Relaxed surfaces of TeCuLi (F-43m)

Miller indices refer to the conventional cell with roughly a = 6.1 Å. A slab's termination, or an adsorbate's site, needn't be the most stable one. Unless it was free, the lattice is the bulk crystal's, which may come from another functional.

A (110) slab (7 Cu, 7 Li and 7 Te atoms), relaxed in r2SCAN:
21
Lattice="4.3084 0 0 0 6.093 0 0 0 27.1852" pbc="T T F"
Te 0 6.078 7.023
Li 0 2.922 7.277
Cu 2.154 1.237 7.45
Cu 0 4.661 9.246
Te 2.154 3.106 9.26
Li 2.154 6.006 9.477
Te 0 0.069 11.448
Cu 2.154 1.611 11.441
Li 0 3.136 11.414
Li 2.154 0.073 13.593
Te 2.154 3.121 13.593
Cu 0 4.643 13.593
Te 0 0.069 15.738
Cu 2.154 1.611 15.744
Li 0 3.136 15.772
Li 2.154 6.006 17.708
Te 2.154 3.106 17.926
Cu 0 4.661 17.939
Cu 2.154 1.237 19.735
Li 0 2.922 19.908
Te 0 6.078 20.162

A (100) slab (10 Cu, 10 Li and 10 Te atoms), relaxed in r2SCAN:
30
Lattice="6.093 0 0 0 6.093 0 0 0 29.4925" pbc="T T F"
Cu 1.523 4.57 7.968
Te 5.998 0.096 8.618
Te 3.141 2.951 8.618
Li 3.251 0.202 8.724
Li 5.889 2.844 8.724
Cu 1.523 1.523 10.194
Cu 4.57 4.57 10.195
Te 0.001 3.048 11.708
Li 3.035 3.057 11.679
Li 0.011 6.083 11.679
Te 3.045 6.091 11.708
Cu 4.57 1.523 13.219
Cu 1.523 4.57 13.231
Li 3.053 0 14.746
Te 6.092 0 14.746
Te 3.047 3.046 14.746
Li 6.087 3.046 14.746
Cu 1.523 1.523 16.261
Cu 4.57 4.57 16.274
Li 0.011 0.01 17.814
Te 3.045 0.002 17.784
Te 0.001 3.045 17.784
Li 3.035 3.036 17.814
Cu 4.57 1.523 19.298
Cu 1.523 4.57 19.299
Li 5.889 3.249 20.768
Li 3.251 5.891 20.768
Te 3.141 3.142 20.874
Te 5.998 5.997 20.874
Cu 1.523 1.523 21.524

A (331) slab (20 Cu, 20 Li and 20 Te atoms), relaxed in r2SCAN with the first 26 atoms held:
60
Lattice="8.6168 0 0 2.1542 9.3899 0 0 0 28.2383" pbc="T T F"
Li 4.308 3.954 11.323
Li 8.617 3.954 11.323
Cu 2.154 2.471 11.673
Cu 6.463 2.471 11.673
Te 4.308 0.988 12.022
Te 8.617 0.988 12.022
Li 2.154 7.413 12.721
Li 6.463 7.413 12.721
Cu 4.308 5.93 13.071
Cu 8.617 5.93 13.071
Te 2.154 4.448 13.42
Te 6.463 4.448 13.42
Li 2.154 1.483 14.119
Li 6.463 1.483 14.119
Cu 0 0 14.469
Cu 4.308 0 14.469
Te 4.308 7.907 14.818
Te 8.617 7.907 14.818
Li 4.308 4.942 15.517
Li 8.617 4.942 15.517
Cu 2.154 3.459 15.866
Cu 6.463 3.459 15.866
Te 4.308 1.977 16.216
Te 8.617 1.977 16.216
Li 2.154 8.402 16.915
Li 6.463 8.402 16.915
Li 4.308 2.563 7.582
Te 6.461 9.258 7.71
Cu 2.115 1.176 7.798
Cu 6.502 1.17 7.794
Te 2.156 9.214 7.792
Li 2.166 6.534 8.544
Li 6.455 6.523 8.565
Te 2.132 3.484 9.014
Te 6.49 3.482 9.004
Cu 4.312 4.819 9.088
Cu 8.619 4.863 9.055
Li 2.118 0.394 10.089
Li 6.498 0.393 10.088
Cu 6.462 8.449 10.248
Cu 2.155 8.406 10.285
Te 4.318 6.906 10.585
Te 8.608 6.911 10.583
Cu 4.316 6.932 17.263
Cu 8.609 6.925 17.267
Te 6.458 5.435 17.555
Te 2.158 5.456 17.564
Li 1.851 1.931 18.276
Li 6.77 1.932 18.275
Cu 4.312 1.006 18.623
Te 4.392 8.704 19.173
Te 8.537 8.704 19.171
Cu 8.618 0.502 19.536
Li 4.313 5.612 19.514
Li 8.611 5.576 19.504
Cu 2.147 3.966 19.672
Cu 6.468 3.96 19.676
Te 4.306 2.921 20.464
Te 8.618 2.915 20.505
Li 4.314 0.159 20.946

A (111) slab (8 Cu, 8 Li and 8 Te atoms), relaxed in r2SCAN with the first 10 atoms held:
24
Lattice="4.3084 0 0 0 7.4624 0 0 0 28.3312" pbc="T T F"
Cu 0 0 11.527
Cu 2.154 3.731 11.527
Te 0 2.487 12.407
Te 2.154 6.219 12.407
Li 0 0 14.166
Li 2.154 3.731 14.166
Cu 0 2.487 15.045
Cu 2.154 6.219 15.045
Te 2.154 1.244 15.924
Te 0 4.975 15.924
Li 0 2.426 7.616
Cu 0 4.982 8.306
Cu 2.154 1.196 8.433
Te 2.154 3.733 8.737
Te 0 7.423 8.826
Li 0 4.993 10.908
Li 2.154 1.23 10.96
Li 0 2.746 17.882
Li 2.154 6.003 17.973
Cu 2.154 1.257 18.487
Cu 0 4.977 19.402
Te 0 0.057 19.527
Te 2.154 3.64 19.672
Li 2.154 1.187 20.941

A (111) slab (12 Cu, 12 Li and 12 Te atoms), relaxed in r2SCAN with the first 15 atoms held:
36
Lattice="7.4624 0 0 3.7312 6.4626 0 0 0 28.3312" pbc="T T F"
Cu 0 0 11.527
Cu 3.731 2.154 11.527
Cu 7.462 4.308 11.527
Te 2.487 0 12.407
Te 6.219 2.154 12.407
Te 2.487 4.308 12.407
Li 0 0 14.166
Li 3.731 2.154 14.166
Li 7.462 4.308 14.166
Cu 2.487 0 15.045
Cu 6.219 2.154 15.045
Cu 2.487 4.308 15.045
Te 4.975 0 15.924
Te 1.244 2.154 15.924
Te 4.975 4.308 15.924
Li 6.218 2.154 7.69
Cu 1.248 2.154 8.401
Cu 4.973 4.312 8.401
Cu 8.704 6.459 8.401
Te 3.716 2.154 8.829
Te 7.47 4.321 8.828
Te 3.738 6.449 8.829
Li 4.98 0.009 10.862
Li 8.695 2.154 10.861
Li 4.98 4.299 10.861
Li 2.713 0 17.793
Li 6.106 1.96 17.793
Li 9.837 4.504 17.793
Cu 1.244 2.154 18.477
Cu 4.974 4.309 18.477
Cu 4.975 0 19.407
Te 0.08 0 19.585
Te 3.691 2.224 19.585
Te 7.422 4.239 19.585
Li 1.244 2.154 20.914
Li 4.975 4.308 20.914
